Relaxed structures: R-3m RbDyO2(10-14) on F-43m ZnTe(110)

3 cells of RbDyO2(10-14) on 3 of ZnTe(110), with [20-2-1] along [1-1-2]; the film is strained by +1.4% and −2.1% in the plane and +0.7% along its normal. The learned potential PET-MAD placed the film on the substrate, for up to three pairs of terminations. DFT then relaxed up to 6 Å on each side of the interface, with the rest of the substrate held and the rest of the film rigid, and the same atoms of each slab alone.

The interface (24 Dy, 48 O, 24 Rb, 27 Te and 27 Zn atoms), relaxed in r2SCAN+rVV10:
150
Lattice="4.303 6.0853 0 -8.606 6.0853 0 0 0 53.76" pbc="T T F"
Te -2.155 4.4 7.356
Te 2.148 4.4 7.356
Te -2.155 10.485 7.356
Zn -4.308 5.62 8.084
Zn -0.005 5.62 8.084
Zn -4.308 11.705 8.084
Zn -2.153 3.059 9.617
Zn 2.15 3.059 9.617
Zn -2.153 9.144 9.617
Te -0.003 1.528 9.721
Te -4.306 7.613 9.721
Te -0.003 7.614 9.721
Te -2.151 4.547 11.825
Te 2.152 4.547 11.825
Te -2.151 10.633 11.825
Zn -4.302 6.075 11.868
Zn 0.001 6.075 11.868
Zn -4.302 12.16 11.868
Te 0 1.521 13.991
Zn -2.151 3.043 13.991
Zn 2.151 3.043 13.991
Te -4.303 7.607 13.991
Te 0 7.607 13.991
Zn -2.151 9.128 13.991
Zn 0 0 16.142
Te -6.454 4.564 16.142
Te -2.151 4.564 16.142
Te 2.151 4.564 16.142
Zn -4.303 6.085 16.142
Zn 0 6.085 16.142
Te 0 1.521 18.294
Zn -2.151 3.043 18.294
Zn 2.151 3.043 18.294
Te -4.303 7.607 18.294
Te 0 7.607 18.294
Zn -2.151 9.128 18.294
Te -2.143 4.551 20.431
Te 2.155 4.57 20.447
Zn -4.308 6.073 20.422
Zn 0.002 6.076 20.41
Te -2.173 10.664 20.42
Zn -0.003 0.05 20.526
Zn -2.053 2.958 22.533
Te -0.02 7.692 22.49
Zn 2.064 3.104 22.634
Te -4.36 7.646 22.552
Zn -2.227 9.195 22.595
Te 0.041 1.424 22.807
Zn -4.338 5.585 24.089
Zn 0.015 5.715 24.103
Te -2.13 4.435 24.694
Te 2.162 4.536 24.84
Te -2.148 10.452 24.856
Zn -8.559 6.114 25.234
O 0.073 0.486 27.073
Rb -5.595 7.661 27.204
Rb -0.016 3.507 27.52
O -2.693 2.587 27.908
Rb -2.816 5.633 27.858
O -5.558 4.736 28.014
Dy 2.113 6.527 27.986
Dy -0.6 8.681 28.085
Dy -3.454 10.567 28.059
O -0.086 6.359 28.21
O -2.938 8.428 28.225
O 2.841 4.321 28.274
O 2.204 6.502 30.166
O -0.687 8.521 30.247
O -3.555 10.592 30.232
Rb 0.69 1.321 30.346
Rb -2.229 3.283 30.512
Dy 2.751 4.258 30.487
Dy -0.121 6.284 30.502
Dy -2.997 8.318 30.515
Rb -5.111 5.34 30.569
O 0.478 4.098 30.78
O -2.378 6.138 30.777
O -5.248 8.156 30.796
O 2.749 4.258 32.808
O -0.119 6.287 32.808
O -2.988 8.315 32.808
Dy 0.46 4.066 33.077
Dy -2.408 6.095 33.077
Rb 2.609 7.111 33.078
Dy -5.277 8.123 33.077
Rb -0.259 9.139 33.078
Rb -3.128 11.168 33.078
O 1.038 1.844 33.346
O -1.83 3.873 33.346
O -4.699 5.901 33.346
O 0.423 4.011 35.379
O -2.446 6.039 35.379
O -5.315 8.068 35.379
Dy 1.003 1.791 35.648
Dy -1.866 3.819 35.648
Rb 3.152 4.835 35.649
Dy -4.735 5.847 35.648
Rb 0.283 6.864 35.649
Rb -2.586 8.892 35.649
O -1.288 1.597 35.917
O -4.157 3.626 35.917
O -7.026 5.654 35.917
O 0.965 1.735 37.95
O -1.904 3.763 37.95
O -4.772 5.792 37.95
Dy -1.324 1.543 38.22
Dy -4.192 3.572 38.22
Rb 0.825 4.588 38.22
Dy -7.061 5.6 38.22
Rb -2.043 6.616 38.22
Rb -4.912 8.645 38.22
O 3.557 5.407 38.489
O 0.688 7.435 38.489
O -2.18 9.463 38.489
O -1.361 1.487 40.521
O -4.23 3.516 40.521
O -7.099 5.544 40.521
Rb 1.368 2.312 40.791
Rb -1.501 4.34 40.791
Dy 3.522 5.353 40.791
Rb -4.37 6.369 40.791
Dy 0.653 7.381 40.791
Dy -2.216 9.41 40.791
O 1.23 5.159 41.06
O -1.638 7.188 41.06
O -4.507 9.216 41.06
O 3.496 5.32 43.084
O 0.627 7.349 43.084
O -2.242 9.377 43.084
Rb -0.976 2.041 43.407
Rb -3.845 4.069 43.407
Dy 1.239 5.17 43.392
Rb -6.713 6.098 43.407
Dy -1.63 7.198 43.392
Dy -4.499 9.227 43.392
O 1.794 2.913 43.628
O -1.075 4.941 43.628
O -3.943 6.969 43.628
O 1.173 5.076 45.67
O -1.696 7.104 45.67
O -4.564 9.133 45.67
Dy 1.71 2.795 45.796
Dy -1.159 4.823 45.796
Dy -4.028 6.852 45.796
O -0.512 2.693 46.076
O -3.381 4.721 46.076
O -6.25 6.749 46.076
Rb 3.888 5.873 46.39
Rb 1.019 7.902 46.39
Rb -1.849 9.93 46.39

The strained slab of R-3m RbDyO2(10-14) alone (24 Dy, 48 O and 24 Rb atoms), relaxed in r2SCAN+rVV10:
96
Lattice="4.303 6.0853 0 -8.606 6.0853 0 0 0 32" pbc="T T F"
Rb 0.11 3.57 6.629
Rb -2.759 5.599 6.629
Rb -5.627 7.627 6.629
O 0.2 0.655 6.893
O -2.669 2.683 6.893
O -5.538 4.712 6.893
Dy 2.278 6.638 7.169
Dy -0.59 8.666 7.169
Dy -3.459 10.695 7.169
O 2.824 4.366 7.28
O -0.045 6.395 7.28
O -2.913 8.423 7.28
O 2.196 6.522 9.319
O -0.673 8.551 9.319
O -3.541 10.579 9.319
Rb 0.658 1.305 9.565
Rb -2.211 3.334 9.565
Dy 2.75 4.264 9.56
Rb -5.08 5.362 9.565
Dy -0.118 6.292 9.56
Dy -2.987 8.32 9.56
O 0.494 4.115 9.841
O -2.375 6.143 9.841
O -5.244 8.172 9.841
O 2.757 4.271 11.872
O -0.111 6.3 11.872
O -2.98 8.328 11.872
Dy 0.468 4.08 12.142
Dy -2.4 6.108 12.142
Rb 2.617 7.124 12.142
Dy -5.269 8.137 12.142
Rb -0.251 9.153 12.142
Rb -3.12 11.181 12.142
O 1.046 1.858 12.411
O -1.823 3.886 12.411
O -4.691 5.915 12.411
O 0.431 4.024 14.443
O -2.438 6.052 14.443
O -5.307 8.081 14.443
Dy 1.011 1.804 14.713
Dy -1.858 3.832 14.713
Rb 3.16 4.848 14.713
Dy -4.727 5.861 14.713
Rb 0.291 6.877 14.713
Rb -2.578 8.905 14.713
O -1.28 1.61 14.982
O -4.149 3.639 14.982
O -7.018 5.667 14.982
O 0.973 1.748 17.015
O -1.896 3.776 17.015
O -4.764 5.805 17.015
Dy -1.316 1.556 17.284
Dy -4.184 3.585 17.284
Rb 0.833 4.601 17.284
Dy -7.053 5.613 17.284
Rb -2.035 6.63 17.284
Rb -4.904 8.658 17.284
O 3.565 5.42 17.553
O 0.696 7.448 17.553
O -2.172 9.477 17.553
O -1.353 1.501 19.586
O -4.222 3.529 19.586
O -7.091 5.558 19.586
Rb 1.376 2.325 19.855
Rb -1.493 4.354 19.855
Dy 3.53 5.366 19.855
Rb -4.362 6.382 19.855
Dy 0.661 7.394 19.855
Dy -2.208 9.423 19.855
O 1.238 5.172 20.124
O -1.63 7.201 20.124
O -4.499 9.229 20.124
O 3.504 5.334 22.149
O 0.635 7.362 22.149
O -2.234 9.391 22.149
Rb -0.968 2.054 22.472
Rb -3.837 4.083 22.472
Dy 1.247 5.183 22.457
Rb -6.705 6.111 22.472
Dy -1.622 7.212 22.457
Dy -4.491 9.24 22.457
O 1.802 2.926 22.693
O -1.067 4.954 22.693
O -3.935 6.983 22.693
O 1.181 5.089 24.735
O -1.688 7.117 24.735
O -4.556 9.146 24.735
Dy 1.718 2.808 24.861
Dy -1.151 4.837 24.861
Dy -4.02 6.865 24.861
O -0.504 2.706 25.14
O -3.373 4.734 25.14
O -6.242 6.763 25.14
Rb 3.896 5.887 25.455
Rb 1.028 7.915 25.455
Rb -1.841 9.943 25.455
